Relaxed surfaces of Cs2Th2Se5 (Cmc21)

Miller indices refer to the conventional cell with roughly a = 4.4 Å, b = 18.3 Å, c = 17.2 Å. A slab's termination, or an adsorbate's site, needn't be the most stable one. Unless it was free, the lattice is the bulk crystal's, which may come from another functional.

A (001) slab (4 Cs, 10 Se and 4 Th atoms), relaxed in r2SCAN+rVV10 with the first 6 atoms held:
18
Lattice="4.2943 0 0 2.1471 9.1114 0 0 0 31.4322" pbc="T T F"
Se 4.294 8.062 12.755
Se 2.147 4.579 14.079
Cs 4.294 1.543 14.765
Cs 4.294 6.045 16.667
Se 2.147 0.313 17.361
Se 4.294 3.301 18.816
Cs 2.144 3.07 8.388
Se 4.294 8.816 8.861
Se 2.149 5.806 10.363
Th 2.147 8.724 10.723
Se 4.292 2.451 11.158
Th 4.295 5.116 12.224
Th 4.295 0.388 19.235
Se 2.149 6.686 19.641
Th 2.147 4.021 20.722
Se 2.149 1.016 21.23
Se 4.294 4.653 22.539
Cs 2.149 7.602 23.05

A (010) slab (8 Cs, 20 Se and 8 Th atoms), relaxed in r2SCAN+rVV10:
36
Lattice="4.2943 0 0 0 16.9535 0 0 0 34.5566" pbc="T T F"
Se 0 5.168 8.706
Cs 2.147 2.15 8.956
Th 2.147 6.87 9.473
Se 0 8.833 9.512
Se 0 16.805 10.258
Cs 0 13.64 11.334
Se 2.147 6.967 12.275
Se 2.147 10.948 12.328
Th 0 9.08 12.535
Se 2.147 2.634 12.582
Th 0 0.72 12.829
Se 2.147 15.685 13.687
Cs 0 4.872 14.516
Se 0 8.837 15.275
Cs 2.147 11.794 15.795
Se 0 1.244 15.87
Th 2.147 16.315 16.544
Se 0 14.446 17.137
Se 2.147 5.969 17.42
Th 0 7.839 18.012
Se 2.147 9.721 18.687
Cs 0 3.318 18.761
Se 2.147 0.36 19.282
Cs 2.147 13.349 20.041
Se 0 7.208 20.87
Th 2.147 9.197 21.728
Th 2.147 0.603 22.022
Se 0 11.111 21.975
Se 0 2.471 22.228
Se 0 15.443 22.281
Cs 2.147 5.163 23.223
Se 2.147 8.328 24.298
Se 2.147 0.356 25.045
Th 0 15.347 25.083
Cs 0 10.626 25.601
Se 2.147 13.644 25.851

A (021) slab (8 Cs, 20 Se and 8 Th atoms), relaxed in r2SCAN+rVV10 with the first 14 atoms held:
36
Lattice="4.2943 0 0 2.1471 19.2468 0 0 0 31.592" pbc="T T F"
Cs 4.294 13.715 12.75
Se 2.147 10.846 12.895
Th 4.294 9.204 13.856
Cs 4.294 4.787 14.044
Se 4.294 0.387 14.413
Th 4.294 17.651 14.655
Se 2.147 15.757 15.099
Se 2.147 7.785 15.376
Se 4.294 10.979 16.216
Se 2.147 3.083 16.356
Th 4.294 1.375 17.195
Se 4.294 18.571 17.54
Cs 4.294 14.171 17.615
Th 2.147 9.683 17.735
Se 2.147 6.545 8.112
Se 2.147 17.515 8.225
Th 4.294 16.012 9.324
Cs 2.147 9.923 9.522
Th 4.294 5.54 9.679
Se 2.147 14.05 9.728
Cs 4.294 0.796 10.801
Se 2.147 3.919 10.864
Se 4.294 7.616 11.525
Se 4.294 17.283 11.838
Cs 2.147 5.331 18.99
Se 4.294 8.315 19.121
Se 2.147 11.917 19.446
Se 4.294 2.457 19.801
Cs 2.147 18.116 21.036
Se 4.294 15.076 21.336
Th 2.147 13.188 21.893
Cs 2.147 8.733 22.189
Th 4.294 3.019 22.532
Se 2.147 4.979 22.578
Se 2.147 1.213 23.13
Se 4.294 11.668 23.052

A (011) slab (8 Cs, 20 Se and 8 Th atoms), relaxed in r2SCAN+rVV10 with the first 21 atoms held:
36
Lattice="4.2943 0 0 0 24.8896 0 0 0 32.5547" pbc="T T F"
Se 0 5.762 13.426
Th 2.147 15.633 13.573
Cs 2.147 24.512 13.76
Th 2.147 3.963 14.295
Se 2.147 8.94 14.396
Se 2.147 18.277 14.631
Se 0 21.844 14.823
Se 0 2.313 15.325
Se 0 14.724 15.294
Th 0 7.594 15.741
Cs 2.147 11.888 16.19
Th 2.147 20.599 16.262
Se 2.147 5.764 16.729
Se 0 9.388 17.94
Cs 2.147 16.478 17.864
Se 2.147 23.04 17.923
Cs 2.147 1.624 18.219
Se 0 19.746 18.159
Se 2.147 12.432 19.632
Th 0 22.303 19.78
Cs 0 6.294 19.967
Se 0 1.79 8.236
Th 2.147 0.667 9.748
Cs 0 4.861 10.023
Se 0 23.841 10.744
Se 2.147 2.664 11.718
Se 0 16.034 11.755
Cs 0 19.735 12.021
Th 0 10.651 20.377
Se 0 0.1 20.715
Se 2.147 3.684 21.362
Se 2.147 9.096 21.493
Se 2.147 21.502 21.509
Th 0 2.156 22.548
Cs 0 23.088 23.977
Se 2.147 1.14 24.187
